Relaxed structures from a DFT study of SiH4 adsorbed on bare TiN(100)

They can include metastable forms and reference structures, such as a clean host or a free molecule. Learned potentials proposed many of the starting structures, and made any amorphous part.

A slab (H4N52SiTi52), relaxed in r2SCAN+rVV10 with the first 52 atoms held:
109
Lattice="10.77 0 0 0 10.77 0 0 0 23" pbc="T T F"
N 0 0 5
Ti 2.071 0.414 5
N 4.142 0.828 5
Ti 6.213 1.243 5
N 8.285 1.657 5
Ti 10.356 2.071 5
N 1.657 2.485 5
Ti 3.728 2.9 5
N 5.799 3.314 5
Ti 7.87 3.728 5
N 9.941 4.142 5
Ti 1.243 4.557 5
N 3.314 4.971 5
Ti 5.385 5.385 5
N 7.456 5.799 5
Ti 9.527 6.213 5
N 0.828 6.628 5
Ti 2.9 7.042 5
N 4.971 7.456 5
Ti 7.042 7.87 5
N 9.113 8.285 5
Ti 0.414 8.699 5
N 2.485 9.113 5
Ti 4.557 9.527 5
N 6.628 9.941 5
Ti 8.699 10.356 5
Ti 0 0 7.112
N 2.071 0.414 7.112
Ti 4.142 0.828 7.112
N 6.213 1.243 7.112
Ti 8.285 1.657 7.112
N 10.356 2.071 7.112
Ti 1.657 2.485 7.112
N 3.728 2.9 7.112
Ti 5.799 3.314 7.112
N 7.87 3.728 7.112
Ti 9.941 4.142 7.112
N 1.243 4.557 7.112
Ti 3.314 4.971 7.112
N 5.385 5.385 7.112
Ti 7.456 5.799 7.112
N 9.527 6.213 7.112
Ti 0.828 6.628 7.112
N 2.9 7.042 7.112
Ti 4.971 7.456 7.112
N 7.042 7.87 7.112
Ti 9.113 8.285 7.112
N 0.414 8.699 7.112
Ti 2.485 9.113 7.112
N 4.557 9.527 7.112
Ti 6.628 9.941 7.112
N 8.699 10.356 7.112
N 0 0.001 9.232
Ti 2.063 0.411 9.228
N 4.141 0.827 9.239
Ti 6.215 1.243 9.22
N 8.286 1.656 9.24
Ti 10.358 2.061 9.228
N 1.656 2.484 9.24
Ti 3.728 2.899 9.22
N 5.8 3.314 9.238
Ti 7.871 3.731 9.219
N 9.942 4.142 9.239
Ti 1.242 4.555 9.22
N 3.314 4.971 9.238
Ti 5.386 5.385 9.22
N 7.457 5.801 9.24
Ti 9.527 6.223 9.228
N 0.828 6.628 9.239
Ti 2.898 7.042 9.22
N 4.973 7.457 9.239
Ti 7.051 7.872 9.229
N 9.112 8.285 9.232
Ti 0.404 8.706 9.24
N 2.484 9.112 9.239
Ti 4.556 9.527 9.217
N 6.629 9.942 9.24
Ti 8.708 10.349 9.232
Ti 4.141 0.829 11.229
Ti 8.283 1.661 11.229
Ti 1.657 2.487 11.231
Ti 5.799 3.313 11.229
Ti 9.941 4.141 11.229
Ti 3.316 4.971 11.229
Ti 7.457 5.798 11.231
Ti 0.833 6.617 11.228
Ti 4.974 7.456 11.229
Ti 2.497 9.111 11.228
Ti 6.622 9.943 11.229
Ti 10.769 0.001 11.256
Ti 9.112 8.286 11.256
N 2.078 0.414 11.383
N 6.212 1.244 11.382
N 10.354 2.077 11.384
N 3.729 2.9 11.382
N 7.869 3.729 11.382
N 1.245 4.555 11.383
N 5.385 5.384 11.382
N 9.531 6.207 11.383
N 2.902 7.04 11.383
N 7.036 7.869 11.383
N 0.424 8.693 11.375
N 4.557 9.527 11.383
N 8.687 10.363 11.364
H 9.248 8.466 13.446
H 10.658 10.578 13.445
Si 10.363 9.248 14.066
H 0.817 8.432 14.21
H 9.849 9.593 15.421

A slab (H4N52SiTi52), relaxed in rev-vdW-DF2 with the first 52 atoms held:
109
Lattice="10.7851 0 0 0 10.7851 0 0 0 23.0322" pbc="T T F"
N 0 0 5.007
Ti 2.074 0.415 5.007
N 4.148 0.829 5.007
Ti 6.222 1.245 5.007
N 8.297 1.659 5.007
Ti 10.37 2.074 5.007
N 1.659 2.489 5.007
Ti 3.733 2.904 5.007
N 5.807 3.319 5.007
Ti 7.881 3.733 5.007
N 9.955 4.148 5.007
Ti 1.245 4.563 5.007
N 3.319 4.978 5.007
Ti 5.393 5.393 5.007
N 7.466 5.807 5.007
Ti 9.54 6.222 5.007
N 0.829 6.637 5.007
Ti 2.904 7.052 5.007
N 4.978 7.466 5.007
Ti 7.052 7.881 5.007
N 9.126 8.297 5.007
Ti 0.415 8.711 5.007
N 2.489 9.126 5.007
Ti 4.563 9.54 5.007
N 6.637 9.955 5.007
Ti 8.711 10.37 5.007
Ti 0 0 7.122
N 2.074 0.415 7.122
Ti 4.148 0.829 7.122
N 6.222 1.245 7.122
Ti 8.297 1.659 7.122
N 10.37 2.074 7.122
Ti 1.659 2.489 7.122
N 3.733 2.904 7.122
Ti 5.807 3.319 7.122
N 7.881 3.733 7.122
Ti 9.955 4.148 7.122
N 1.245 4.563 7.122
Ti 3.319 4.978 7.122
N 5.393 5.393 7.122
Ti 7.466 5.807 7.122
N 9.54 6.222 7.122
Ti 0.829 6.637 7.122
N 2.904 7.052 7.122
Ti 4.978 7.466 7.122
N 7.052 7.881 7.122
Ti 9.126 8.297 7.122
N 0.415 8.711 7.122
Ti 2.489 9.126 7.122
N 4.563 9.54 7.122
Ti 6.637 9.955 7.122
N 8.711 10.37 7.122
Ti 2.058 0.402 9.242
N 4.145 0.83 9.248
Ti 6.225 1.252 9.22
Ti 10.371 2.061 9.234
Ti 3.739 2.904 9.223
N 5.807 3.318 9.247
Ti 7.876 3.731 9.223
Ti 1.244 4.577 9.233
Ti 5.389 5.385 9.221
N 7.469 5.806 9.247
Ti 9.558 6.231 9.241
Ti 2.88 7.053 9.243
N 4.976 7.465 9.248
Ti 7.057 7.88 9.226
N 9.124 8.298 9.245
N 2.49 9.124 9.246
Ti 4.553 9.542 9.231
N 6.637 9.957 9.247
Ti 8.734 10.373 9.242
N 8.298 1.659 9.252
N 1.659 2.491 9.252
N 9.956 4.145 9.252
N 3.316 4.979 9.251
N 0.827 6.639 9.255
Ti 0.415 8.711 9.261
N 0.003 10.783 9.255
Ti 4.148 0.846 11.238
Ti 8.284 1.656 11.245
Ti 1.668 2.509 11.243
Ti 5.807 3.318 11.242
Ti 9.947 4.129 11.244
Ti 3.331 4.979 11.244
Ti 7.467 5.791 11.237
Ti 4.998 7.456 11.237
Ti 9.011 8.281 11.235
Ti 6.615 9.965 11.237
Ti 10.778 0.098 11.323
Ti 0.84 6.54 11.323
Ti 2.601 9.141 11.254
N 2.091 0.42 11.377
N 6.223 1.252 11.39
N 10.364 2.086 11.412
N 3.741 2.904 11.39
N 7.874 3.733 11.39
N 1.251 4.551 11.411
N 5.392 5.385 11.39
N 9.524 6.22 11.387
N 2.918 7.052 11.376
N 7.038 7.874 11.399
N 0.4 8.708 11.412
N 4.578 9.548 11.401
N 8.697 10.366 11.387
H 0.816 7.091 13.193
Si 0.507 8.729 13.175
H 0.174 10.363 13.194
H 1.937 9.009 13.641
H 10.097 8.495 14.066

A slab (H4N52SiTi52), relaxed in vdW-DF2 with the first 52 atoms held:
109
Lattice="11.0371 0 0 0 11.0371 0 0 0 23.5704" pbc="T T F"
N 0 0 5.124
Ti 2.122 0.424 5.124
N 4.245 0.849 5.124
Ti 6.367 1.274 5.124
N 8.491 1.698 5.124
Ti 10.613 2.122 5.124
N 1.698 2.547 5.124
Ti 3.821 2.972 5.124
N 5.943 3.396 5.124
Ti 8.065 3.821 5.124
N 10.188 4.245 5.124
Ti 1.274 4.67 5.124
N 3.396 5.094 5.124
Ti 5.519 5.519 5.124
N 7.641 5.943 5.124
Ti 9.763 6.367 5.124
N 0.849 6.792 5.124
Ti 2.972 7.217 5.124
N 5.094 7.641 5.124
Ti 7.217 8.065 5.124
N 9.339 8.491 5.124
Ti 0.424 8.915 5.124
N 2.547 9.339 5.124
Ti 4.67 9.763 5.124
N 6.792 10.188 5.124
Ti 8.915 10.613 5.124
Ti 0 0 7.288
N 2.122 0.424 7.288
Ti 4.245 0.849 7.288
N 6.367 1.274 7.288
Ti 8.491 1.698 7.288
N 10.613 2.122 7.288
Ti 1.698 2.547 7.288
N 3.821 2.972 7.288
Ti 5.943 3.396 7.288
N 8.065 3.821 7.288
Ti 10.188 4.245 7.288
N 1.274 4.67 7.288
Ti 3.396 5.094 7.288
N 5.519 5.519 7.288
Ti 7.641 5.943 7.288
N 9.763 6.367 7.288
Ti 0.849 6.792 7.288
N 2.972 7.217 7.288
Ti 5.094 7.641 7.288
N 7.217 8.065 7.288
Ti 9.339 8.491 7.288
N 0.424 8.915 7.288
Ti 2.547 9.339 7.288
N 4.67 9.763 7.288
Ti 6.792 10.188 7.288
N 8.915 10.613 7.288
Ti 6.371 1.283 9.434
Ti 10.613 2.106 9.449
Ti 3.827 2.974 9.437
Ti 8.059 3.818 9.437
Ti 1.273 4.686 9.449
Ti 5.515 5.509 9.434
Ti 7.226 8.064 9.442
Ti 4.66 9.765 9.443
Ti 2.097 0.411 9.465
N 4.241 0.851 9.472
N 8.493 1.697 9.477
N 1.698 2.551 9.479
N 5.943 3.396 9.471
N 10.188 4.241 9.479
N 3.393 5.096 9.477
N 7.645 5.941 9.472
Ti 9.79 6.381 9.464
N 0.846 6.794 9.489
Ti 2.939 7.215 9.465
N 5.094 7.639 9.473
N 9.338 8.492 9.47
Ti 0.424 8.915 9.493
N 2.548 9.337 9.47
N 6.792 10.191 9.473
Ti 8.947 10.614 9.465
N 0.003 11.035 9.489
Ti 4.241 0.877 11.504
Ti 8.468 1.692 11.514
Ti 1.713 2.58 11.512
Ti 5.943 3.396 11.51
Ti 10.173 4.213 11.512
Ti 3.418 5.099 11.513
Ti 7.645 5.915 11.504
Ti 5.128 7.623 11.503
Ti 9.197 8.478 11.505
Ti 2.689 9.351 11.507
Ti 6.758 10.206 11.503
Ti 11.035 0.121 11.617
N 2.144 0.43 11.635
N 6.367 1.282 11.644
N 3.829 2.973 11.645
N 8.057 3.819 11.645
N 5.519 5.51 11.644
N 9.742 6.362 11.636
Ti 0.852 6.671 11.617
N 2.992 7.219 11.634
N 8.894 10.61 11.634
N 10.606 2.132 11.674
N 1.28 4.66 11.674
N 7.202 8.057 11.656
N 0.423 8.914 11.708
N 4.684 9.772 11.656
H 0.749 7.271 13.484
Si 0.431 8.916 13.488
H 0.111 10.561 13.484
H 10.182 8.667 14.214
H 1.734 9.168 14.186

A slab (H4N52SiTi52), relaxed in RPBE with the first 52 atoms held:
109
Lattice="10.896 0 0 0 10.896 0 0 0 23.2691" pbc="T T F"
N 0 0 5.058
Ti 2.095 0.419 5.058
N 4.191 0.838 5.058
Ti 6.286 1.258 5.058
N 8.382 1.676 5.058
Ti 10.477 2.095 5.058
N 1.676 2.514 5.058
Ti 3.772 2.934 5.058
N 5.867 3.353 5.058
Ti 7.962 3.772 5.058
N 10.057 4.191 5.058
Ti 1.258 4.61 5.058
N 3.353 5.029 5.058
Ti 5.448 5.448 5.058
N 7.543 5.867 5.058
Ti 9.639 6.286 5.058
N 0.838 6.706 5.058
Ti 2.934 7.124 5.058
N 5.029 7.543 5.058
Ti 7.124 7.962 5.058
N 9.22 8.382 5.058
Ti 0.419 8.801 5.058
N 2.514 9.22 5.058
Ti 4.61 9.639 5.058
N 6.706 10.057 5.058
Ti 8.801 10.477 5.058
Ti 0 0 7.195
N 2.095 0.419 7.195
Ti 4.191 0.838 7.195
N 6.286 1.258 7.195
Ti 8.382 1.676 7.195
N 10.477 2.095 7.195
Ti 1.676 2.514 7.195
N 3.772 2.934 7.195
Ti 5.867 3.353 7.195
N 7.962 3.772 7.195
Ti 10.057 4.191 7.195
N 1.258 4.61 7.195
Ti 3.353 5.029 7.195
N 5.448 5.448 7.195
Ti 7.543 5.867 7.195
N 9.639 6.286 7.195
Ti 0.838 6.706 7.195
N 2.934 7.124 7.195
Ti 5.029 7.543 7.195
N 7.124 7.962 7.195
Ti 9.22 8.382 7.195
N 0.419 8.801 7.195
Ti 2.514 9.22 7.195
N 4.61 9.639 7.195
Ti 6.706 10.057 7.195
N 8.801 10.477 7.195
Ti 2.075 0.408 9.341
N 4.187 0.84 9.338
Ti 6.289 1.267 9.317
N 8.384 1.675 9.343
Ti 10.477 2.08 9.333
N 1.676 2.518 9.345
Ti 3.778 2.936 9.32
N 5.867 3.353 9.338
Ti 7.956 3.769 9.32
N 10.058 4.188 9.345
Ti 1.257 4.625 9.333
N 3.35 5.03 9.343
Ti 5.445 5.438 9.318
N 7.547 5.865 9.338
Ti 9.659 6.297 9.341
Ti 2.907 7.123 9.342
N 5.028 7.541 9.339
Ti 7.132 7.96 9.325
N 9.219 8.383 9.342
N 2.515 9.218 9.342
Ti 4.601 9.641 9.326
N 6.706 10.06 9.338
Ti 8.827 10.479 9.342
N 0.835 6.708 9.357
Ti 0.419 8.801 9.362
N 0.003 10.894 9.357
Ti 4.189 0.859 11.342
Ti 5.867 3.353 11.347
Ti 7.545 5.846 11.342
Ti 5.055 7.53 11.341
Ti 9.093 8.367 11.35
Ti 6.679 10.071 11.341
Ti 10.891 0.104 11.446
Ti 8.365 1.672 11.351
Ti 1.687 2.541 11.351
Ti 10.047 4.165 11.351
Ti 3.369 5.033 11.351
Ti 0.844 6.601 11.446
Ti 2.641 9.234 11.352
N 2.116 0.426 11.502
N 6.286 1.266 11.514
N 10.47 2.107 11.539
N 3.78 2.935 11.514
N 7.954 3.77 11.514
N 1.264 4.599 11.539
N 5.448 5.439 11.514
N 9.617 6.28 11.504
N 2.954 7.126 11.501
N 7.109 7.954 11.523
N 4.625 9.647 11.523
N 8.78 10.474 11.503
N 0.416 8.8 11.552
H 0.751 7.158 13.335
Si 0.433 8.803 13.335
H 0.112 10.448 13.335
H 1.747 9.058 14.047
H 10.05 8.555 14.105
